Relaxed structures from a DFT study of these cases:
- Hf(NO3)4 adsorbed on a full inhibitor layer of acetic acid (bound by AcOH + OH* → C2H3O2* + H2O; 3.4 per nm²) on amorphous SiO2 with 4.1 OH per nm²
- the reaction O-H* + Hf(NO3)4 → O-Hf(NO3)3* + HNO3 at a full inhibitor layer of acetic acid (bound by AcOH + OH* → C2H3O2* + H2O; 3.4 per nm²) on amorphous SiO2 with 4.1 OH per nm²
- the reaction [C2H3O2]* + Hf(NO3)4 → NO3* + [C2H3O2]Hf(NO3)3 at a full inhibitor layer of acetic acid (bound by AcOH + OH* → C2H3O2* + H2O; 3.4 per nm²) on amorphous SiO2 with 4.1 OH per nm²
- Hf(NO3)4 adsorbed on a full inhibitor layer of acetic acid (bound by AcOH + OH* → C2H3O2* + H2O; 3.4 per nm²), less one molecule per cell, on amorphous SiO2 with 4.1 OH per nm²
- the reaction O-H* + Hf(NO3)4 → O-Hf(NO3)3* + HNO3 at a full inhibitor layer of acetic acid (bound by AcOH + OH* → C2H3O2* + H2O; 3.4 per nm²), less one molecule per cell, on amorphous SiO2 with 4.1 OH per nm²
- the reaction [C2H3O2]* + Hf(NO3)4 → NO3* + [C2H3O2]Hf(NO3)3 at a full inhibitor layer of acetic acid (bound by AcOH + OH* → C2H3O2* + H2O; 3.4 per nm²), less one molecule per cell, on amorphous SiO2 with 4.1 OH per nm²

They can include metastable forms and reference structures, such as a clean host or a free molecule. Learned potentials proposed many of the starting structures, and made any amorphous part.

A slab (C10H21HfN3O74Si29), relaxed in r2SCAN+rVV10 with the first 34 atoms held:
138
Lattice="12.0481 0 0 -0.1842 12.0409 0 0 0 30" pbc="T T F"
H 6.495 8.504 6
H 1.397 2.37 6.221
H 5.891 4.253 6.189
H 11.44 11.547 6.235
O 0.269 11.591 6.618
O 0.771 2.226 6.933
O 8.161 3.645 7.092
H 10.633 4.226 7.212
Si 6.606 3.958 7.436
Si 6.571 8.685 7.449
Si 0.771 0.764 7.654
O 7.192 10.182 7.744
H 2.94 4.14 7.884
Si 9.444 3.98 8.027
O 5.941 2.668 8.148
O 7.549 7.546 8.092
O 5.076 8.57 8.086
O 2.237 0.405 8.21
O 6.488 5.182 8.481
O 9.145 0.083 8.704
O 11.695 0.874 8.784
O 9.067 5.368 8.81
O 3.884 10.753 8.875
O 9.703 2.679 8.951
Si 7.654 6.183 8.968
Si 7.948 10.878 9.001
Si 3.326 0.06 9.346
Si 10.2 1.178 9.301
Si 4.285 9.267 9.312
O 8.806 9.659 9.647
O 2.968 8.441 9.835
O 6.863 11.426 10.101
O 5.329 9.28 10.562
O 2.308 11.819 10.685
Si 3.005 4.299 9.323
O 3.011 5.894 9.448
O 4.472 1.164 9.659
Si 5.35 2.52 9.658
O 4.373 3.75 9.987
O 1.795 3.584 10.129
O 7.331 6.431 10.537
Si 2.844 7.018 10.567
O 6.523 2.638 10.784
O 10.314 1.096 10.913
Si 9.213 9.477 11.216
O 1.397 6.777 11.259
O 11.737 3.263 11.538
O 10.693 10.006 11.518
O 4.133 7.023 11.568
O 9.029 3.188 11.726
Si 1.309 3.314 11.655
O 9 7.97 11.74
Si 7.111 11.473 11.702
Si 10.442 2.384 11.902
Si 4.953 8.399 11.911
Si 7.59 2.472 11.983
Si 7.653 7.092 11.972
Si 1.997 0.293 12.137
O 7.854 0.881 12.125
O 8.227 10.4 12.085
O 1.977 1.928 12.205
O 0.302 11.834 12.32
O 6.397 7.987 12.5
O 1.71 4.585 12.602
Si 1.175 6.124 12.74
O 5.867 11.132 12.678
Si 11.378 10.669 12.827
O 3.946 9.22 12.871
O 7.92 6.011 13.146
O 2.756 11.595 13.233
O 11.692 6.124 13.31
O 10.656 1.927 13.433
O 7.126 2.919 13.479
O 0.147 9.438 13.477
O 1.904 7.262 13.657
O 10.297 11.367 13.852
Si 3.332 10.26 13.951
Si 5.914 11.27 14.305
Si 1.106 8.49 14.378
Si 10.205 0.805 14.489
H 4.744 3.111 14.466
O 6.158 0.788 14.607
Si 8.248 6.144 14.726
Si 7.259 1.943 14.777
Si 11.252 6.485 14.846
O 8.694 1.206 14.945
O 9.692 6.862 14.881
O 2.26 9.494 14.906
O 7.245 10.46 14.862
O 4.555 10.683 14.918
H 3.722 1.811 15.142
O 1.056 0.632 15.158
O 7.106 7.254 15.322
C 4.281 2.721 15.368
O 0.085 7.744 15.407
O 1.603 4.946 15.457
O 8.104 4.814 15.563
H 3.576 3.463 15.747
H 9.355 9.444 15.673
O 11.454 5.175 15.82
O 11.01 0.858 15.926
H 4.765 8.002 15.931
C 0.285 0.604 16.086
O 6.679 2.675 16.146
C 0.63 4.67 16.116
C 7.618 10.63 16.165
C 5.253 2.423 16.46
C 8.901 9.952 16.519
C 6.658 7.294 16.554
O 5.488 4.897 16.818
C 5.442 8.116 16.776
H 5.698 9.174 16.85
H 9.576 10.708 16.925
O 6.939 11.268 16.929
H 11.76 3.171 17.314
C 0.6 3.803 17.325
H 8.713 9.244 17.329
O 9.227 2.958 17.408
H 1.519 3.227 17.403
C 0.636 0.27 17.497
Hf 7.644 4.467 17.505
O 7.202 6.675 17.48
O 5.001 2.066 17.557
H 0.243 11.247 17.65
H 1.695 0.439 17.67
O 9.58 5.615 17.75
H 4.964 7.818 17.705
N 5.013 4.909 18.02
H 0.015 0.823 18.199
H 0.516 4.454 18.2
N 8.705 2.138 18.282
O 3.866 5.143 18.264
O 9.239 1.12 18.604
O 7.595 2.555 18.733
O 5.896 4.641 18.9
N 9.514 5.64 19.027
O 8.473 5.024 19.476
O 10.324 6.166 19.728

A slab (C10H22O65Si29), relaxed in r2SCAN+rVV10 with the first 34 atoms held:
126
Lattice="12.0481 0 0 -0.1842 12.0409 0 0 0 27.5" pbc="T T F"
H 6.495 8.504 6
H 1.397 2.37 6.221
H 5.891 4.253 6.189
H 11.44 11.547 6.235
O 0.269 11.591 6.618
O 0.771 2.226 6.933
O 8.161 3.645 7.092
H 10.633 4.226 7.212
Si 6.606 3.958 7.436
Si 6.571 8.685 7.449
Si 0.771 0.764 7.654
O 7.192 10.182 7.743
H 2.94 4.14 7.884
Si 9.444 3.98 8.027
O 5.941 2.668 8.148
O 7.549 7.546 8.092
O 5.076 8.57 8.086
O 2.237 0.405 8.21
O 6.488 5.182 8.481
O 9.145 0.083 8.704
O 11.695 0.874 8.784
O 9.067 5.368 8.81
O 3.884 10.753 8.875
O 9.703 2.679 8.951
Si 7.654 6.183 8.968
Si 7.948 10.878 9
Si 3.326 0.06 9.347
Si 10.2 1.178 9.301
Si 4.285 9.267 9.312
O 8.806 9.659 9.647
O 2.968 8.441 9.835
O 6.863 11.426 10.101
O 5.329 9.28 10.562
O 2.308 11.819 10.685
Si 3.003 4.297 9.329
O 2.999 5.891 9.475
O 4.473 1.164 9.66
Si 5.353 2.521 9.655
O 4.374 3.749 9.988
O 1.796 3.574 10.135
O 7.308 6.46 10.517
Si 2.843 7.025 10.584
O 6.543 2.651 10.759
O 10.335 1.103 10.909
Si 9.202 9.482 11.214
O 1.407 6.785 11.303
O 10.689 10.002 11.484
O 11.747 3.278 11.571
O 4.132 7.039 11.587
Si 1.32 3.307 11.665
O 9.013 7.971 11.733
Si 7.105 11.488 11.711
O 9.05 3.18 11.766
Si 10.464 2.372 11.923
Si 4.975 8.403 11.928
Si 7.6 2.472 11.965
Si 7.676 7.083 11.951
Si 2.001 0.285 12.136
O 7.898 0.889 12.076
O 8.195 10.382 12.091
O 1.974 1.918 12.215
O 0.307 11.82 12.303
O 6.413 7.947 12.52
O 1.753 4.572 12.612
O 5.874 11.262 12.742
Si 1.212 6.102 12.775
Si 11.42 10.619 12.785
O 4.009 9.244 12.906
O 8 5.921 13.014
O 2.755 11.587 13.226
O 10.737 1.834 13.421
O 7.054 2.884 13.443
O 11.747 6.067 13.39
O 0.224 9.377 13.365
O 1.947 7.223 13.709
H 5.404 5.31 13.777
O 10.336 11.258 13.843
Si 3.355 10.279 13.973
Si 10.223 0.704 14.435
Si 1.146 8.49 14.359
Si 5.882 11.384 14.38
Si 8.533 5.713 14.522
Si 7.325 1.95 14.749
O 9.178 4.244 14.652
H 4.085 6.065 14.718
O 6.117 0.892 14.787
O 8.694 1.086 14.791
C 5.062 5.595 14.774
Si 11.28 6.513 14.892
O 9.698 6.809 14.874
O 2.273 9.5 14.905
O 7.164 10.506 14.927
O 4.522 10.774 14.961
O 0.966 0.266 15.239
H 5.002 4.672 15.355
C 6.049 6.516 15.409
O 0.082 7.813 15.396
O 1.588 4.919 15.511
H 9.381 3.92 15.557
O 7.304 5.958 15.565
H 9.386 9.521 15.709
O 5.829 7.619 15.818
O 10.94 0.763 15.93
O 11.488 5.309 16.015
C 0.17 0.364 16.138
O 7.157 2.812 16.137
C 0.618 4.664 16.181
C 7.591 10.548 16.219
H 8.138 8.535 16.445
C 8.625 9.512 16.489
O 7.156 11.344 17.015
O 9.143 3.182 17.107
C 7.972 2.887 17.207
H 11.692 3.046 17.154
H 1.444 3.027 17.251
C 0.549 3.643 17.266
H 9.062 9.667 17.472
C 0.44 0.04 17.571
H 1.326 12.002 17.739
H 11.835 11.119 17.794
H 12.034 0.779 18.229
H 0.469 4.156 18.227
H 6.987 1.529 18.462
C 7.271 2.584 18.483
H 6.352 3.166 18.546
H 7.918 2.785 19.331

A slab (C10H22HfN4O77Si29), relaxed in r2SCAN+rVV10 with the first 34 atoms held:
143
Lattice="12.0481 0 0 -0.1842 12.0409 0 0 0 30" pbc="T T F"
H 6.495 8.504 6
H 1.397 2.37 6.221
H 5.891 4.253 6.189
H 11.44 11.547 6.235
O 0.269 11.591 6.618
O 0.771 2.226 6.933
O 8.161 3.645 7.092
H 10.633 4.226 7.212
Si 6.606 3.958 7.436
Si 6.571 8.685 7.449
Si 0.771 0.764 7.654
O 7.192 10.182 7.744
H 2.94 4.14 7.884
Si 9.444 3.98 8.027
O 5.941 2.668 8.148
O 7.549 7.546 8.092
O 5.076 8.57 8.086
O 2.237 0.405 8.21
O 6.488 5.182 8.481
O 9.145 0.083 8.704
O 11.695 0.874 8.784
O 9.067 5.368 8.81
O 3.884 10.753 8.875
O 9.703 2.679 8.951
Si 7.654 6.183 8.968
Si 7.948 10.878 9.001
Si 3.326 0.06 9.346
Si 10.2 1.178 9.301
Si 4.285 9.267 9.312
O 8.806 9.659 9.647
O 2.968 8.441 9.835
O 6.863 11.426 10.101
O 5.329 9.28 10.562
O 2.308 11.819 10.685
Si 3.005 4.298 9.328
O 3.001 5.893 9.467
O 4.47 1.166 9.658
Si 5.353 2.52 9.656
O 4.374 3.751 9.989
O 1.798 3.586 10.142
O 7.323 6.448 10.523
Si 2.838 7.025 10.578
O 6.536 2.646 10.766
O 10.328 1.103 10.908
Si 9.207 9.492 11.216
O 1.391 6.775 11.283
O 11.737 3.28 11.547
O 10.684 10.026 11.504
O 4.125 7.036 11.583
Si 1.307 3.305 11.663
O 9.023 7.976 11.729
Si 7.103 11.486 11.713
O 9.038 3.188 11.754
Si 10.451 2.38 11.91
Si 4.981 8.398 11.923
Si 7.594 2.469 11.973
Si 7.692 7.081 11.954
Si 2.001 0.284 12.138
O 7.895 0.886 12.08
O 8.188 10.376 12.091
O 1.973 1.923 12.216
O 0.306 11.83 12.312
O 6.416 7.928 12.514
O 1.721 4.571 12.627
O 5.875 11.243 12.739
Si 1.183 6.107 12.757
Si 11.401 10.649 12.816
O 4.01 9.234 12.898
O 8.077 5.934 13.022
O 2.766 11.588 13.221
O 10.715 1.869 13.412
O 7.059 2.884 13.45
O 11.734 6.044 13.421
O 0.191 9.392 13.395
H 4.33 5.783 13.655
O 1.911 7.225 13.692
H 3.991 4.071 13.83
O 10.307 11.301 13.853
Si 3.364 10.278 13.966
H 5.593 4.702 14.299
C 4.53 4.908 14.276
Si 1.136 8.507 14.361
Si 5.891 11.374 14.379
Si 10.219 0.751 14.452
Si 8.534 5.794 14.557
O 6.107 0.884 14.756
O 8.688 1.116 14.822
Si 7.302 1.956 14.77
O 9.016 4.297 14.829
Si 11.336 6.497 14.936
O 2.289 9.487 14.887
O 7.188 10.513 14.934
O 9.754 6.795 14.979
O 4.54 10.742 14.955
O 0.906 0.071 15.224
O 7.174 6.422 15.318
O 0.102 7.814 15.42
C 4.001 5.141 15.639
H 9.167 3.943 15.744
O 2.753 5.338 15.838
H 8.917 8.976 15.801
O 10.988 0.91 15.903
O 11.788 5.263 15.951
C 0.228 0.529 16.111
O 7.06 2.807 16.147
C 7.603 10.628 16.23
C 8.781 9.761 16.54
H 9.675 10.389 16.541
O 4.745 5.127 16.669
N 7.199 6.642 16.715
O 7.08 11.385 17.004
O 6.511 7.537 17.082
O 9.004 3.171 17.188
C 7.818 2.904 17.258
C 11.962 5.199 17.264
O 7.909 5.894 17.346
C 0.659 0.74 17.518
H 8.663 9.355 17.543
H 1.688 0.421 17.645
O 3.366 3.11 17.653
O 0.893 4.606 17.712
H 10.516 6.702 17.729
O 3.709 7.418 17.684
H 0.546 1.795 17.776
N 2.545 7.934 17.811
O 2.32 9.103 17.817
O 1.623 7.033 17.936
Hf 3.016 5.294 18.004
C 10.917 5.776 18.14
H 0.001 0.184 18.188
H 10.095 5.055 18.185
H 6.521 1.753 18.458
C 7.047 2.708 18.506
H 6.293 3.498 18.563
N 3.062 2.744 18.852
H 11.315 5.935 19.137
O 3.18 1.624 19.248
O 4.804 5.308 19.282
H 7.7 2.753 19.372
O 2.636 3.715 19.572
O 3.037 6.253 20.043
N 4.254 5.926 20.28
O 4.827 6.168 21.294

A slab (C8H19NO66Si29), relaxed in r2SCAN+rVV10 with the first 34 atoms held:
123
Lattice="12.0481 0 0 -0.1842 12.0409 0 0 0 30" pbc="T T F"
H 6.495 8.504 6
H 1.397 2.37 6.221
H 5.891 4.253 6.189
H 11.44 11.547 6.235
O 0.269 11.591 6.618
O 0.771 2.226 6.933
O 8.161 3.645 7.092
H 10.633 4.226 7.212
Si 6.606 3.958 7.436
Si 6.571 8.685 7.449
Si 0.771 0.764 7.654
O 7.192 10.182 7.744
H 2.94 4.14 7.884
Si 9.444 3.98 8.027
O 5.941 2.668 8.148
O 7.549 7.546 8.092
O 5.076 8.57 8.086
O 2.237 0.405 8.21
O 6.488 5.182 8.481
O 9.145 0.083 8.704
O 11.695 0.874 8.784
O 9.067 5.368 8.81
O 3.884 10.753 8.875
O 9.703 2.679 8.951
Si 7.654 6.183 8.968
Si 7.948 10.878 9.001
Si 3.326 0.06 9.346
Si 10.2 1.178 9.301
Si 4.285 9.267 9.312
O 8.806 9.659 9.647
O 2.968 8.441 9.835
O 6.863 11.426 10.101
O 5.329 9.28 10.562
O 2.308 11.819 10.685
Si 3 4.298 9.332
O 2.988 5.892 9.475
O 4.471 1.165 9.66
Si 5.352 2.522 9.658
O 4.372 3.751 9.984
O 1.796 3.589 10.155
O 7.307 6.461 10.514
Si 2.847 7.027 10.584
O 6.532 2.65 10.775
O 10.324 1.094 10.906
Si 9.206 9.484 11.213
O 1.408 6.807 11.307
O 10.693 10 11.481
O 11.73 3.268 11.556
O 4.136 7.034 11.582
Si 1.299 3.306 11.675
O 9.016 7.971 11.731
Si 7.105 11.483 11.712
O 9.039 3.174 11.771
Si 10.451 2.361 11.92
Si 7.681 7.081 11.947
Si 4.981 8.395 11.926
Si 7.59 2.465 11.981
Si 2 0.287 12.136
O 7.895 0.883 12.073
O 8.195 10.378 12.091
O 1.967 1.922 12.221
O 0.305 11.824 12.292
O 6.42 7.942 12.521
O 1.688 4.575 12.643
Si 1.165 6.115 12.759
Si 11.432 10.615 12.78
O 5.881 11.256 12.753
O 4.008 9.235 12.901
O 8.048 5.909 12.989
O 2.757 11.583 13.221
O 0.259 9.369 13.324
O 10.733 1.818 13.41
O 11.688 6.124 13.353
O 7.062 2.856 13.471
O 1.908 7.166 13.764
O 10.346 11.236 13.842
Si 3.351 10.274 13.965
Si 10.246 0.687 14.438
Si 1.137 8.488 14.358
Si 5.885 11.372 14.391
Si 8.56 5.689 14.491
O 9.156 4.219 14.667
O 6.132 0.87 14.824
O 8.704 1.03 14.782
Si 7.349 1.921 14.774
Si 11.282 6.518 14.889
O 9.684 6.783 14.932
O 2.284 9.475 14.898
O 7.157 10.472 14.944
O 4.524 10.75 14.958
O 0.951 0.117 15.225
O 7.117 6.035 15.314
O 0.035 7.854 15.386
H 9.416 3.866 15.552
H 9.528 9.757 15.732
O 11.726 5.258 15.833
O 10.983 0.821 15.906
C 0.243 0.524 16.115
O 7.247 2.775 16.175
C 7.616 10.552 16.223
H 8.386 8.577 16.317
C 8.738 9.599 16.468
N 7.064 5.916 16.697
O 9.306 3.045 17.026
O 7.151 11.316 17.03
C 8.137 2.785 17.202
C 11.914 5.097 17.181
O 5.988 6.094 17.177
O 8.113 5.645 17.25
C 0.66 0.775 17.52
H 9.117 9.722 17.479
O 0.427 4.12 17.58
H 1.676 0.425 17.673
H 0.596 1.849 17.708
H 10.33 6.391 17.799
H 11.935 7.118 17.838
C 11.378 6.201 18.038
H 12.017 0.285 18.206
H 7.156 1.446 18.485
C 7.507 2.481 18.51
H 6.631 3.117 18.648
H 11.478 5.929 19.085
H 8.221 2.624 19.315

A slab (C8H20HfN4O76Si29), relaxed in r2SCAN+rVV10 with the first 34 atoms held:
138
Lattice="12.0481 0 0 -0.1842 12.0409 0 0 0 30" pbc="T T F"
H 6.495 8.504 6
H 1.397 2.37 6.221
H 5.891 4.253 6.189
H 11.44 11.547 6.235
O 0.269 11.591 6.618
O 0.771 2.226 6.933
O 8.161 3.645 7.092
H 10.633 4.226 7.212
Si 6.606 3.958 7.436
Si 6.571 8.685 7.449
Si 0.771 0.764 7.654
O 7.192 10.182 7.744
H 2.94 4.14 7.884
Si 9.444 3.98 8.027
O 5.941 2.668 8.148
O 7.549 7.546 8.092
O 5.076 8.57 8.086
O 2.237 0.405 8.21
O 6.488 5.182 8.481
O 9.145 0.083 8.704
O 11.695 0.874 8.784
O 9.067 5.368 8.81
O 3.884 10.753 8.875
O 9.703 2.679 8.951
Si 7.654 6.183 8.968
Si 7.948 10.878 9.001
Si 3.326 0.06 9.346
Si 10.2 1.178 9.301
Si 4.285 9.267 9.312
O 8.806 9.659 9.647
O 2.968 8.441 9.835
O 6.863 11.426 10.101
O 5.329 9.28 10.562
O 2.308 11.819 10.685
Si 3.008 4.298 9.328
O 3.003 5.893 9.469
O 4.47 1.164 9.66
Si 5.355 2.518 9.659
O 4.379 3.75 9.987
O 1.801 3.577 10.135
O 7.318 6.458 10.519
Si 2.837 7.023 10.581
O 6.532 2.625 10.78
O 10.341 1.11 10.906
Si 9.19 9.485 11.22
O 1.4 6.777 11.294
O 10.665 10.035 11.506
O 11.739 3.288 11.553
O 4.123 7.035 11.587
Si 1.311 3.315 11.661
O 9.015 7.972 11.743
Si 7.105 11.5 11.705
O 9.034 3.187 11.757
Si 10.454 2.383 11.917
Si 4.973 8.393 11.918
Si 7.6 2.456 11.982
Si 7.677 7.08 11.957
Si 2.006 0.292 12.135
O 7.937 0.878 12.075
O 8.153 10.358 12.091
O 1.969 1.923 12.211
O 0.321 11.824 12.354
O 6.409 7.944 12.509
O 1.746 4.574 12.615
O 5.843 11.339 12.718
Si 1.205 6.106 12.774
Si 11.393 10.642 12.815
O 4.006 9.254 12.885
O 8.002 5.924 13.025
O 2.75 11.608 13.256
O 10.724 1.86 13.409
O 11.741 6.06 13.392
O 0.18 9.389 13.402
O 7.049 2.827 13.469
O 1.932 7.246 13.691
O 10.339 11.313 13.863
Si 3.352 10.272 13.962
Si 1.12 8.49 14.369
Si 5.872 11.398 14.35
Si 10.281 0.762 14.501
Si 8.546 5.657 14.515
O 9.192 4.181 14.59
Si 7.358 1.951 14.81
O 7.22 10.496 14.753
O 6.179 0.847 14.9
O 8.729 1.099 14.862
H 4.66 5.522 14.919
Si 11.294 6.469 14.912
O 9.7 6.737 14.918
O 2.263 9.506 14.893
O 4.544 10.742 14.943
H 9.232 9.12 15.097
O 0.074 7.785 15.405
H 9.501 3.879 15.466
O 7.263 5.716 15.544
O 6.544 7.841 15.518
O 1.641 5.012 15.552
C 6.287 6.671 15.622
O 11.192 0.857 15.825
C 4.933 6.084 15.817
O 11.511 5.243 16.006
H 4.201 6.866 15.994
C 7.672 10.268 15.955
C 8.955 9.543 16.054
O 7.097 2.85 16.162
C 0.682 4.676 16.206
H 9.726 10.245 16.386
H 10.808 1.206 16.639
H 4.938 5.373 16.644
H 0.736 2.652 16.749
H 8.867 8.761 16.806
O 7.038 10.693 16.935
O 9.111 3.19 17.089
C 7.898 3.239 17.165
C 0.676 3.619 17.256
O 9.109 0.019 17.919
H 11.82 3.647 17.858
H 1.566 3.718 17.874
H 7.099 4.869 18.212
C 7.155 3.784 18.336
H 6.148 3.383 18.397
O 5.101 7.815 18.481
O 7.118 8.639 18.63
O 6.497 0.641 18.716
N 5.838 8.729 18.692
O 10.597 1.313 18.849
N 9.645 0.593 18.942
O 5.44 9.91 19.011
Hf 7.463 10.831 19.076
H 7.71 3.583 19.25
O 9.403 9.771 19.271
N 6.062 0.73 19.935
O 9.054 0.309 20.035
O 5.363 1.615 20.316
N 9.153 9.353 20.47
O 6.291 11.81 20.675
O 8.021 9.785 20.916
O 9.886 8.655 21.09

A slab (C8H20HfN4O76Si29), relaxed in r2SCAN+rVV10 with the first 34 atoms held:
138
Lattice="12.0481 0 0 -0.1842 12.0409 0 0 0 30" pbc="T T F"
H 6.495 8.504 6
H 1.397 2.37 6.221
H 5.891 4.253 6.189
H 11.44 11.547 6.236
O 0.269 11.591 6.618
O 0.771 2.226 6.933
O 8.161 3.645 7.092
H 10.633 4.226 7.212
Si 6.606 3.958 7.436
Si 6.571 8.685 7.449
Si 0.771 0.764 7.654
O 7.192 10.182 7.744
H 2.94 4.14 7.884
Si 9.444 3.98 8.027
O 5.941 2.668 8.148
O 7.549 7.546 8.092
O 5.076 8.57 8.086
O 2.237 0.405 8.21
O 6.488 5.182 8.481
O 9.145 0.083 8.704
O 11.695 0.874 8.784
O 9.067 5.368 8.81
O 3.884 10.753 8.875
O 9.703 2.679 8.951
Si 7.654 6.183 8.968
Si 7.948 10.878 9.001
Si 3.326 0.06 9.346
Si 10.2 1.178 9.301
Si 4.285 9.267 9.312
O 8.806 9.659 9.647
O 2.968 8.441 9.835
O 6.863 11.426 10.101
O 5.329 9.28 10.562
O 2.308 11.819 10.685
Si 3.002 4.295 9.328
O 2.999 5.891 9.465
O 4.471 1.164 9.661
Si 5.354 2.52 9.66
O 4.374 3.749 9.987
O 1.794 3.573 10.135
O 7.317 6.463 10.518
Si 2.84 7.021 10.578
O 6.53 2.634 10.783
O 10.34 1.106 10.906
Si 9.194 9.491 11.22
O 1.406 6.775 11.296
O 10.669 10.04 11.505
O 11.74 3.277 11.574
O 4.131 7.029 11.579
Si 1.313 3.309 11.664
O 9.017 7.978 11.74
Si 7.106 11.501 11.704
O 9.036 3.183 11.763
Si 10.452 2.372 11.926
Si 4.973 8.391 11.916
Si 7.597 2.461 11.985
Si 7.679 7.088 11.954
Si 2.01 0.286 12.138
O 7.929 0.883 12.072
O 8.162 10.367 12.093
O 1.972 1.918 12.213
O 0.327 11.814 12.369
O 6.41 7.947 12.512
O 1.756 4.568 12.612
O 5.849 11.331 12.72
Si 1.218 6.101 12.775
Si 11.405 10.622 12.821
O 3.997 9.247 12.876
O 8.011 5.933 13.02
O 2.76 11.607 13.254
O 10.712 1.83 13.415
O 11.754 6.057 13.392
O 0.19 9.357 13.382
O 7.049 2.832 13.476
O 1.95 7.238 13.691
O 10.362 11.278 13.893
Si 3.354 10.266 13.959
Si 1.133 8.479 14.366
Si 5.87 11.393 14.352
Si 10.259 0.73 14.501
O 9.233 4.189 14.543
Si 8.572 5.658 14.501
H 4.785 5.449 14.644
O 8.699 1.055 14.834
Si 7.348 1.939 14.808
O 7.228 10.497 14.775
O 6.158 0.849 14.896
Si 11.311 6.465 14.913
O 9.718 6.745 14.918
O 2.261 9.508 14.889
O 4.549 10.722 14.936
H 9.572 3.875 15.401
O 0.093 7.777 15.41
H 9.14 9.023 15.418
O 1.66 5.03 15.519
O 7.3 5.705 15.537
C 4.94 5.945 15.607
C 6.272 6.609 15.588
O 6.478 7.794 15.606
H 4.149 6.67 15.777
O 11.088 0.836 15.881
O 11.532 5.228 15.997
C 7.534 10.263 16.025
O 7.155 2.826 16.181
C 0.713 4.67 16.177
C 8.825 9.594 16.284
H 4.912 5.163 16.367
H 9.576 10.366 16.486
H 10.68 1.358 16.583
H 0.717 2.633 16.68
O 6.765 10.663 16.907
O 9.23 3.094 17.003
C 8.025 3.185 17.144
C 0.736 3.593 17.204
H 8.746 8.966 17.169
O 4.829 0.04 17.781
H 1.672 3.639 17.756
H 11.925 3.647 17.869
H 7.012 4.763 18.09
O 4.79 9.382 18.131
C 7.359 3.757 18.344
O 3.932 1.941 18.388
O 5.253 7.269 18.43
O 7.7 0.664 18.523
O 9.878 0.451 18.603
N 4.653 1.016 18.613
H 6.489 3.171 18.631
N 5.514 8.426 18.567
N 8.597 12.035 18.743
Hf 6.132 10.979 18.954
O 8.37 10.833 19.112
H 8.069 3.816 19.164
O 6.581 8.838 19.177
O 5.344 0.884 19.679
O 4.695 10.412 20.545
O 6.637 11.142 21.08
N 5.484 10.742 21.511
O 5.194 10.678 22.659

A slab (C8H20HfN4O76Si29), relaxed in r2SCAN+rVV10 with the first 34 atoms held:
138
Lattice="12.0481 0 0 -0.1842 12.0409 0 0 0 30" pbc="T T F"
H 6.495 8.504 6
H 1.397 2.37 6.221
H 5.891 4.253 6.189
H 11.44 11.547 6.235
O 0.269 11.591 6.618
O 0.771 2.226 6.933
O 8.161 3.645 7.092
H 10.633 4.226 7.212
Si 6.606 3.958 7.436
Si 6.571 8.685 7.449
Si 0.771 0.764 7.654
O 7.192 10.182 7.744
H 2.94 4.14 7.884
Si 9.444 3.98 8.027
O 5.941 2.668 8.148
O 7.549 7.546 8.092
O 5.076 8.57 8.086
O 2.237 0.405 8.21
O 6.488 5.182 8.481
O 9.145 0.083 8.704
O 11.695 0.874 8.784
O 9.067 5.368 8.81
O 3.884 10.753 8.875
O 9.703 2.679 8.951
Si 7.654 6.183 8.968
Si 7.948 10.878 9.001
Si 3.326 0.06 9.346
Si 10.2 1.178 9.301
Si 4.285 9.267 9.312
O 8.806 9.659 9.647
O 2.968 8.441 9.835
O 6.863 11.426 10.101
O 5.329 9.28 10.562
O 2.308 11.819 10.685
Si 3.006 4.297 9.329
O 3 5.892 9.465
O 4.47 1.164 9.661
Si 5.356 2.519 9.66
O 4.377 3.75 9.989
O 1.798 3.575 10.136
O 7.319 6.459 10.519
Si 2.84 7.022 10.579
O 6.535 2.63 10.778
O 10.343 1.108 10.907
Si 9.193 9.487 11.22
O 1.403 6.774 11.295
O 10.667 10.04 11.507
O 11.743 3.281 11.566
O 4.129 7.031 11.581
Si 1.315 3.312 11.665
O 9.021 7.973 11.743
Si 7.104 11.499 11.705
O 9.038 3.183 11.763
Si 10.456 2.377 11.925
Si 4.975 8.391 11.918
Si 7.6 2.458 11.981
Si 7.681 7.082 11.957
Si 2.011 0.289 12.138
O 7.932 0.88 12.071
O 8.156 10.36 12.092
O 1.976 1.921 12.215
O 0.327 11.82 12.364
O 6.412 7.946 12.508
O 1.754 4.57 12.617
O 5.843 11.336 12.72
Si 1.213 6.103 12.774
Si 11.399 10.634 12.82
O 4.005 9.249 12.884
O 8.006 5.925 13.025
O 2.759 11.607 13.257
O 10.725 1.846 13.417
O 11.751 6.052 13.395
O 0.184 9.373 13.395
O 7.043 2.832 13.466
O 1.941 7.242 13.691
O 10.35 11.299 13.878
Si 3.356 10.267 13.963
Si 1.127 8.484 14.369
Si 5.871 11.4 14.353
Si 10.265 0.749 14.504
Si 8.556 5.658 14.513
O 9.204 4.18 14.574
O 8.706 1.078 14.837
Si 7.347 1.951 14.805
O 7.223 10.501 14.761
O 6.161 0.854 14.895
Si 11.305 6.462 14.915
O 9.712 6.735 14.921
O 2.264 9.505 14.892
O 4.548 10.732 14.946
H 4.703 5.418 14.964
H 9.214 9.095 15.176
H 9.566 3.888 15.429
O 0.084 7.778 15.409
O 6.526 7.825 15.511
O 1.657 5.034 15.568
O 7.282 5.712 15.551
C 6.288 6.652 15.623
C 4.949 6.037 15.832
O 11.127 0.855 15.863
O 11.519 5.228 16.002
H 4.192 6.804 15.966
C 7.653 10.287 15.974
C 8.931 9.562 16.111
O 7.116 2.851 16.161
C 0.7 4.676 16.211
H 9.7 10.279 16.416
H 10.684 1.216 16.642
H 0.496 2.658 16.734
H 4.972 5.372 16.696
H 8.837 8.815 16.9
O 6.999 10.729 16.932
O 9.154 3.1 17.065
C 7.947 3.207 17.153
C 0.692 3.606 17.244
H 1.672 3.541 17.711
O 9.053 0.035 18.011
H 11.953 3.76 17.978
H 7.193 4.875 18.17
C 7.243 3.793 18.328
H 6.234 3.406 18.428
O 4.949 7.886 18.406
O 6.383 0.7 18.612
O 6.965 8.692 18.641
N 5.684 8.796 18.639
O 5.283 9.985 18.921
O 10.481 1.329 19.035
N 9.519 0.62 19.063
Hf 7.308 10.89 19.087
H 7.826 3.616 19.23
O 9.213 9.8 19.426
N 5.857 0.812 19.793
O 8.842 0.357 20.114
O 5.122 1.697 20.099
N 8.872 9.398 20.609
O 6.039 11.914 20.584
O 7.721 9.858 20.972
O 9.546 8.693 21.284
